Relaxed structures from a DFT study of the reaction O-H* + O-ZnEt* → (O)2Zn* + C2H6 (later ligand exchange; following O-H* + ZnEt2 → O-ZnEt* + C2H6; the grafted Zn is bonded to one O and one OH of the surface) on hydroxylated wurtzite ZnO(0001), with 5.6 bridging OH per nm²

They can include metastable forms and reference structures, such as a clean host or a free molecule. Learned potentials proposed many of the starting structures, and made any amorphous part.

A slab (C2H16O54Zn49), relaxed in r2SCAN+rVV10 with the first 54 atoms held:
121
Lattice="11.174 0 0 -5.587 9.677 0 0 0 27.5" pbc="T T F"
H 0.863 1.576 6
H 6.45 1.576 6
H 0.863 4.802 6
H 6.45 4.801 6
H 0.863 8.027 6
H 6.45 8.027 6
O 0.86 1.577 6.964
O 6.447 1.577 6.964
O 3.672 3.197 6.997
O 9.259 3.197 6.997
O 0.86 4.803 6.964
O 6.447 4.803 6.964
O -1.915 6.423 6.997
O 3.672 6.423 6.997
O 0.86 8.028 6.964
O 6.447 8.029 6.964
O -1.915 9.648 6.997
O 3.672 9.649 6.997
Zn 4.475 1.585 7.592
Zn 10.062 1.585 7.592
Zn 1.898 3.19 7.625
Zn 7.486 3.19 7.625
Zn -1.112 4.81 7.592
Zn 4.475 4.81 7.592
Zn -3.689 6.416 7.625
Zn 1.899 6.416 7.625
Zn -1.112 8.036 7.592
Zn 4.475 8.036 7.592
Zn -3.689 9.642 7.625
Zn 1.898 9.642 7.625
O 4.606 1.587 9.586
O 10.193 1.587 9.586
O 1.751 3.179 9.559
O 7.339 3.179 9.559
O -0.981 4.812 9.586
O 4.606 4.812 9.586
O 1.752 6.405 9.559
O 7.339 6.405 9.559
O -0.981 8.038 9.586
O 4.606 8.038 9.586
O -3.836 9.63 9.559
O 1.751 9.63 9.559
Zn 3.638 3.2 10.166
Zn 9.225 3.2 10.166
Zn -1.949 6.425 10.166
Zn 3.638 6.425 10.166
Zn -1.949 9.651 10.166
Zn 3.638 9.651 10.166
Zn 0.864 1.565 10.272
Zn 6.451 1.565 10.272
Zn 0.864 4.791 10.272
Zn 6.451 4.79 10.272
Zn 0.864 8.016 10.272
Zn 6.451 8.016 10.272
O 3.559 3.193 12.144
O 9.153 3.181 12.116
O -1.991 6.407 12.124
O 3.612 6.432 12.123
O -1.988 9.642 12.118
O 3.588 9.664 12.142
O 6.454 1.558 12.228
O 0.901 4.807 12.237
O 6.457 4.8 12.222
O 0.898 8.046 12.216
O 6.478 8.006 12.221
O 0.877 1.577 12.257
Zn 4.548 1.585 12.699
Zn 10.127 1.6 12.731
Zn -1.03 4.781 12.661
Zn 4.549 4.803 12.695
Zn -1.014 8.026 12.664
Zn 4.565 8.052 12.689
Zn 7.345 3.18 12.934
Zn 1.805 6.445 12.916
Zn -3.789 9.612 12.904
Zn 1.766 3.195 12.984
Zn 7.378 6.394 12.95
Zn 1.783 9.643 12.99
O 4.475 1.582 14.628
O -1.025 4.71 14.576
O 4.497 4.803 14.623
O -1.026 8.009 14.582
O 4.577 8.09 14.619
O 10.12 1.659 14.677
O 7.293 3.174 14.907
O 7.43 6.372 14.943
O 1.868 6.495 14.901
O -3.75 9.569 14.904
O 1.807 9.653 14.993
O 1.715 3.197 15.083
Zn 9.31 0.005 15.343
Zn -1.807 6.372 15.257
Zn 3.758 6.464 15.305
Zn -1.848 9.598 15.316
Zn 0.741 1.46 15.419
Zn 3.685 3.2 15.359
Zn 9.186 3.228 15.382
Zn 0.727 4.943 15.462
Zn 6.233 1.566 15.566
Zn 6.256 4.788 15.57
Zn 0.661 7.981 15.642
Zn 6.317 7.986 15.559
O 10.946 0.066 16.684
O 5.258 3.183 16.716
O -0.226 6.264 16.654
O 5.33 6.439 16.673
O -0.311 9.588 16.697
O -1.533 3.636 17.271
H 10.894 0.149 17.64
H 5.252 6.469 17.63
H -0.466 9.532 17.644
H 5.14 3.189 17.67
H -3.494 7.841 17.779
H 9.158 3.095 17.903
Zn -1.453 5.556 17.879
C -3.152 7.714 18.814
H -2.285 8.371 18.935
H 7.479 5.627 19.031
C -2.799 6.254 19.116
H -3.947 8.107 19.461
H -2.464 6.159 20.154

A slab (H10O54Zn49), relaxed in r2SCAN+rVV10 with the first 54 atoms held:
113
Lattice="11.174 0 0 -5.587 9.677 0 0 0 27.5" pbc="T T F"
H 0.863 1.576 6
H 6.45 1.576 6
H 0.863 4.802 6
H 6.45 4.801 6
H 0.863 8.027 6
H 6.45 8.027 6
O 0.86 1.577 6.964
O 6.447 1.577 6.964
O 3.672 3.197 6.997
O 9.259 3.197 6.997
O 0.86 4.803 6.964
O 6.447 4.803 6.964
O -1.915 6.423 6.997
O 3.672 6.423 6.997
O 0.86 8.028 6.964
O 6.447 8.029 6.964
O -1.915 9.648 6.997
O 3.672 9.649 6.997
Zn 4.475 1.585 7.592
Zn 10.062 1.585 7.592
Zn 1.898 3.19 7.625
Zn 7.486 3.19 7.625
Zn -1.112 4.81 7.592
Zn 4.475 4.81 7.592
Zn -3.689 6.416 7.625
Zn 1.899 6.416 7.625
Zn -1.112 8.036 7.592
Zn 4.475 8.036 7.592
Zn -3.689 9.642 7.625
Zn 1.898 9.642 7.625
O 4.606 1.587 9.586
O 10.193 1.587 9.586
O 1.751 3.179 9.559
O 7.339 3.179 9.559
O -0.981 4.812 9.586
O 4.606 4.812 9.586
O 1.752 6.405 9.559
O 7.339 6.405 9.559
O -0.981 8.038 9.586
O 4.606 8.038 9.586
O -3.836 9.63 9.559
O 1.751 9.63 9.559
Zn 3.638 3.2 10.166
Zn 9.225 3.2 10.166
Zn -1.949 6.425 10.166
Zn 3.638 6.425 10.166
Zn -1.949 9.651 10.166
Zn 3.638 9.651 10.166
Zn 0.864 1.565 10.272
Zn 6.451 1.565 10.272
Zn 0.864 4.791 10.272
Zn 6.451 4.79 10.272
Zn 0.864 8.016 10.272
Zn 6.451 8.016 10.272
O 3.538 3.191 12.138
O -1.977 6.412 12.144
O 3.673 6.441 12.098
O -1.973 9.619 12.119
O 3.593 9.673 12.142
O 6.441 1.544 12.217
O 9.174 3.231 12.192
O 0.855 4.775 12.239
O 6.443 4.769 12.199
O 6.48 8.027 12.205
O 0.894 8.051 12.219
O 0.902 1.576 12.258
Zn 4.529 1.578 12.708
Zn 10.162 1.592 12.687
Zn 4.541 4.785 12.695
Zn 4.583 8.067 12.717
Zn -1.02 4.851 12.805
Zn 1.834 6.409 12.766
Zn -1.016 8.03 12.753
Zn 7.288 3.159 12.919
Zn 7.349 6.387 12.88
Zn -3.764 9.607 12.925
Zn 1.765 3.201 13.028
Zn 1.788 9.658 12.98
O 4.448 1.587 14.612
O 4.509 4.763 14.611
O 4.625 8.131 14.643
O 10.169 1.684 14.657
O 2.014 6.391 14.683
O -0.959 7.975 14.68
O -1.019 4.85 14.838
O 7.299 6.298 14.819
O 7.279 3.106 14.922
O -3.728 9.553 14.909
Zn 9.151 3.247 14.995
O 1.844 9.661 14.993
O 1.69 3.235 15.121
Zn 3.847 6.461 15.27
Zn 9.353 0.032 15.375
Zn 0.8 1.462 15.435
Zn 3.668 3.187 15.373
Zn -2.012 6.475 15.384
Zn 0.958 7.927 15.382
Zn -1.837 9.621 15.445
Zn 6.239 4.736 15.557
Zn 0.818 5.1 15.603
Zn 6.389 7.96 15.595
Zn 6.109 1.452 15.742
O 10.944 0.167 16.708
O 5.254 3.195 16.716
O 5.359 6.45 16.685
O 5.056 0.121 16.914
O 0.529 6.61 16.871
O -2.482 7.339 17.164
Zn -0.62 7.997 17.395
H 5.154 6.482 17.624
H 10.877 0.265 17.661
H 5.12 3.084 17.661
H -2.844 6.739 17.822

A slab (H10O54Zn49), relaxed in r2SCAN+rVV10 with the first 54 atoms held:
113
Lattice="11.174 0 0 -5.587 9.677 0 0 0 27.5" pbc="T T F"
H 0.863 1.576 6
H 6.45 1.576 6
H 0.863 4.802 6
H 6.45 4.801 6
H 0.863 8.027 6
H 6.45 8.027 6
O 0.86 1.577 6.964
O 6.447 1.577 6.964
O 3.672 3.197 6.997
O 9.259 3.197 6.997
O 0.86 4.803 6.964
O 6.447 4.803 6.964
O -1.915 6.423 6.997
O 3.672 6.423 6.997
O 0.86 8.028 6.964
O 6.447 8.029 6.964
O -1.915 9.648 6.997
O 3.672 9.649 6.997
Zn 4.475 1.585 7.592
Zn 10.062 1.585 7.592
Zn 1.898 3.19 7.625
Zn 7.486 3.19 7.625
Zn -1.112 4.81 7.592
Zn 4.475 4.81 7.592
Zn -3.689 6.416 7.625
Zn 1.899 6.416 7.625
Zn -1.112 8.036 7.592
Zn 4.475 8.036 7.592
Zn -3.689 9.642 7.625
Zn 1.898 9.642 7.625
O 4.606 1.587 9.586
O 10.193 1.587 9.586
O 1.751 3.179 9.559
O 7.339 3.179 9.559
O -0.981 4.812 9.586
O 4.606 4.812 9.586
O 1.752 6.405 9.559
O 7.339 6.405 9.559
O -0.981 8.038 9.586
O 4.606 8.038 9.586
O -3.836 9.63 9.559
O 1.751 9.63 9.559
Zn 3.638 3.2 10.166
Zn 9.225 3.2 10.166
Zn -1.949 6.425 10.166
Zn 3.638 6.425 10.166
Zn -1.949 9.651 10.166
Zn 3.638 9.651 10.166
Zn 0.864 1.565 10.272
Zn 6.451 1.565 10.272
Zn 0.864 4.791 10.272
Zn 6.451 4.79 10.272
Zn 0.864 8.016 10.272
Zn 6.451 8.016 10.272
O 3.563 3.194 12.147
O 9.145 3.198 12.098
O -1.968 6.395 12.127
O 3.612 6.447 12.136
O -1.996 9.625 12.136
O 3.596 9.651 12.118
O 0.904 1.568 12.239
O 6.44 1.56 12.217
O 6.44 4.803 12.214
O 6.48 8.002 12.238
O 0.891 8.059 12.229
O 0.896 4.81 12.254
Zn 4.54 1.578 12.707
Zn 10.137 1.603 12.655
Zn -1.037 4.763 12.715
Zn 4.54 4.807 12.708
Zn -1.021 8.016 12.695
Zn 4.568 8.066 12.722
Zn 7.343 3.181 12.909
Zn 7.401 6.372 12.921
Zn 1.802 6.455 12.903
Zn -3.798 9.616 12.939
Zn 1.765 3.183 12.986
Zn 1.808 9.672 12.963
O 10.135 1.673 14.548
O 4.449 1.56 14.638
O -1.043 4.659 14.634
O 4.462 4.831 14.64
O -1.02 7.966 14.632
O 4.581 8.142 14.664
O 7.252 3.174 14.855
O 7.464 6.312 14.912
O 1.841 6.544 14.927
O 7.44 0.04 14.951
O -3.79 9.547 14.973
O 1.716 3.198 15.071
Zn 3.76 6.505 15.322
Zn -1.864 9.579 15.336
Zn 9.354 0.09 15.423
Zn 9.126 3.092 15.426
Zn 3.675 3.196 15.364
Zn 0.755 4.961 15.392
Zn -1.789 6.334 15.352
Zn 6.373 7.89 15.435
Zn 0.681 1.485 15.484
Zn 0.742 8.128 15.513
Zn 6.228 1.595 15.574
Zn 6.247 4.761 15.561
O 5.251 3.188 16.698
O 5.379 6.482 16.654
O -0.266 9.577 16.67
O -0.318 6.104 16.82
O 10.73 0.502 16.853
H 10.328 1.23 17.367
O 9.389 3.012 17.354
Zn -1.044 4.593 17.444
H 5.3 6.599 17.604
H -0.346 9.481 17.623
H 5.191 3.188 17.657

A slab (H10O54Zn49), relaxed in r2SCAN+rVV10 with the first 54 atoms held:
113
Lattice="11.174 0 0 -5.587 9.677 0 0 0 27.5" pbc="T T F"
H 0.863 1.576 6
H 6.45 1.576 6
H 0.863 4.802 6
H 6.45 4.802 6
H 0.863 8.027 6
H 6.45 8.027 6
O 0.86 1.577 6.964
O 6.447 1.577 6.964
O 3.672 3.197 6.997
O 9.259 3.197 6.997
O 0.86 4.803 6.964
O 6.447 4.803 6.964
O -1.915 6.423 6.997
O 3.672 6.423 6.997
O 0.86 8.028 6.964
O 6.447 8.029 6.964
O -1.915 9.648 6.997
O 3.672 9.648 6.997
Zn 4.475 1.585 7.592
Zn 10.062 1.585 7.592
Zn 1.898 3.19 7.626
Zn 7.486 3.19 7.626
Zn -1.112 4.81 7.592
Zn 4.475 4.81 7.592
Zn -3.688 6.416 7.626
Zn 1.898 6.416 7.626
Zn -1.112 8.036 7.592
Zn 4.475 8.036 7.592
Zn -3.688 9.642 7.626
Zn 1.898 9.642 7.626
O 4.606 1.587 9.586
O 10.193 1.587 9.586
O 1.752 3.179 9.559
O 7.339 3.179 9.559
O -0.981 4.812 9.586
O 4.606 4.812 9.586
O 1.752 6.405 9.559
O 7.339 6.405 9.559
O -0.981 8.038 9.586
O 4.606 8.038 9.586
O -3.836 9.63 9.559
O 1.752 9.63 9.559
Zn 3.638 3.2 10.166
Zn 9.225 3.2 10.166
Zn -1.949 6.425 10.166
Zn 3.638 6.425 10.166
Zn -1.949 9.651 10.166
Zn 3.638 9.651 10.166
Zn 0.864 1.565 10.272
Zn 6.451 1.565 10.272
Zn 0.864 4.791 10.272
Zn 6.451 4.79 10.272
Zn 0.864 8.016 10.272
Zn 6.451 8.016 10.272
O 9.172 0.004 12.139
O 3.543 3.188 12.143
O -1.973 6.407 12.142
O 3.676 6.434 12.093
O -1.97 9.613 12.123
O 6.439 1.553 12.218
O 9.175 3.235 12.187
O 0.856 4.768 12.232
O 6.446 4.775 12.202
O 6.476 8.027 12.213
O 0.891 8.057 12.218
O 0.905 1.574 12.259
Zn 4.53 1.574 12.716
Zn 10.161 1.598 12.681
Zn 4.545 4.783 12.703
Zn 1.829 6.407 12.743
Zn 4.568 8.07 12.695
Zn -1.014 4.848 12.814
Zn -1.016 8.02 12.765
Zn 7.294 3.163 12.924
Zn 7.362 6.386 12.88
Zn -3.761 9.611 12.922
Zn 1.768 3.202 13.032
Zn 1.782 9.664 12.98
O 4.442 1.559 14.624
O 10.168 1.69 14.647
O 4.521 4.758 14.623
O 2.014 6.383 14.647
O 4.567 8.142 14.623
O -0.96 7.939 14.69
O -0.992 4.841 14.838
O 7.311 6.322 14.829
O 7.287 3.123 14.922
O -3.738 9.541 14.92
Zn 9.157 3.254 15.01
O 1.824 9.676 14.997
O 1.702 3.226 15.121
Zn 3.827 6.451 15.268
Zn 9.332 0.057 15.379
Zn 0.794 1.469 15.441
Zn 3.678 3.175 15.374
Zn -2.005 6.437 15.433
Zn 0.972 7.923 15.383
Zn -1.83 9.581 15.446
Zn 6.327 7.961 15.483
Zn 6.251 4.737 15.57
Zn 0.84 5.108 15.616
Zn 6.094 1.431 15.765
O 10.911 0.197 16.709
O 5.266 3.166 16.718
O 5.364 6.475 16.665
O 5.031 0.063 16.936
O 0.655 6.627 16.876
O -2.219 6.869 17.373
Zn -0.582 7.935 17.44
H 5.157 6.527 17.603
H -3.076 7.231 17.613
H 10.815 0.319 17.658
H 5.132 3.069 17.665

A slab (H10O54Zn49), relaxed in r2SCAN+rVV10 with the first 54 atoms held:
113
Lattice="11.174 0 0 -5.587 9.677 0 0 0 27.5" pbc="T T F"
H 0.863 1.576 6
H 6.45 1.576 6
H 0.863 4.802 6
H 6.45 4.801 6
H 0.863 8.027 6
H 6.45 8.027 6
O 0.86 1.577 6.964
O 6.447 1.577 6.964
O 3.672 3.197 6.997
O 9.259 3.197 6.997
O 0.86 4.803 6.964
O 6.447 4.803 6.964
O -1.915 6.423 6.997
O 3.672 6.423 6.997
O 0.86 8.028 6.964
O 6.447 8.029 6.964
O -1.915 9.648 6.997
O 3.672 9.649 6.997
Zn 4.475 1.585 7.592
Zn 10.062 1.585 7.592
Zn 1.898 3.19 7.625
Zn 7.486 3.19 7.625
Zn -1.112 4.81 7.592
Zn 4.475 4.81 7.592
Zn -3.689 6.416 7.625
Zn 1.899 6.416 7.625
Zn -1.112 8.036 7.592
Zn 4.475 8.036 7.592
Zn -3.689 9.642 7.625
Zn 1.898 9.642 7.625
O 4.606 1.587 9.586
O 10.193 1.587 9.586
O 1.751 3.179 9.559
O 7.339 3.179 9.559
O -0.981 4.812 9.586
O 4.606 4.812 9.586
O 1.752 6.405 9.559
O 7.339 6.405 9.559
O -0.981 8.038 9.586
O 4.606 8.038 9.586
O -3.836 9.63 9.559
O 1.751 9.63 9.559
Zn 3.638 3.2 10.166
Zn 9.225 3.2 10.166
Zn -1.949 6.425 10.166
Zn 3.638 6.425 10.166
Zn -1.949 9.651 10.166
Zn 3.638 9.651 10.166
Zn 0.864 1.565 10.272
Zn 6.451 1.565 10.272
Zn 0.864 4.791 10.272
Zn 6.451 4.79 10.272
Zn 0.864 8.016 10.272
Zn 6.451 8.016 10.272
O 9.187 3.231 12.131
O -1.969 6.431 12.134
O 3.703 6.433 12.123
O -2 9.63 12.116
O 9.186 0.008 12.186
O 3.568 3.126 12.176
O 6.416 4.733 12.178
O 0.912 4.789 12.227
O 0.958 8.045 12.202
O 6.438 8.057 12.181
O 6.43 1.531 12.272
O 0.842 1.611 12.255
Zn -0.957 8.063 12.633
Zn -0.992 4.812 12.731
Zn 4.53 4.755 12.725
Zn 7.294 6.394 12.729
Zn 4.522 1.521 12.821
Zn 10.116 1.633 12.803
Zn 1.866 6.412 12.825
Zn 4.575 8.076 12.809
Zn 7.37 3.174 12.884
Zn -3.82 9.641 12.886
Zn 1.769 3.19 13.019
Zn 1.802 9.632 13.025
O -0.813 8.042 14.549
O 7.249 6.296 14.645
O 4.493 4.667 14.655
O -0.954 4.941 14.674
O 4.661 8.143 14.746
O 4.442 1.338 14.8
O 10.043 1.816 14.762
O 2.059 6.422 14.753
O -3.858 9.629 14.829
O 7.333 3.195 14.851
Zn -2.054 6.568 14.915
O 1.723 3.207 15.11
O 1.8 9.642 15.114
Zn 3.916 6.435 15.287
Zn 9.377 0.061 15.443
Zn 0.707 1.498 15.448
Zn 6.301 1.621 15.421
Zn 3.694 3.065 15.41
Zn -1.981 3.465 15.438
Zn -2.01 9.33 15.441
Zn 6.286 4.766 15.5
Zn 0.852 5.034 15.539
Zn 0.892 7.841 15.526
Zn 6.559 7.923 15.704
O -2.61 7.795 16.634
O 5.33 2.989 16.725
O 5.468 6.332 16.669
O 10.912 0.268 16.796
O 0.411 6.454 16.88
O -2.112 4.556 17.167
Zn -1.409 6.448 17.268
H 5.324 6.293 17.618
H 10.778 0.518 17.714
H 5.225 2.879 17.674
H 8.34 4.326 17.76
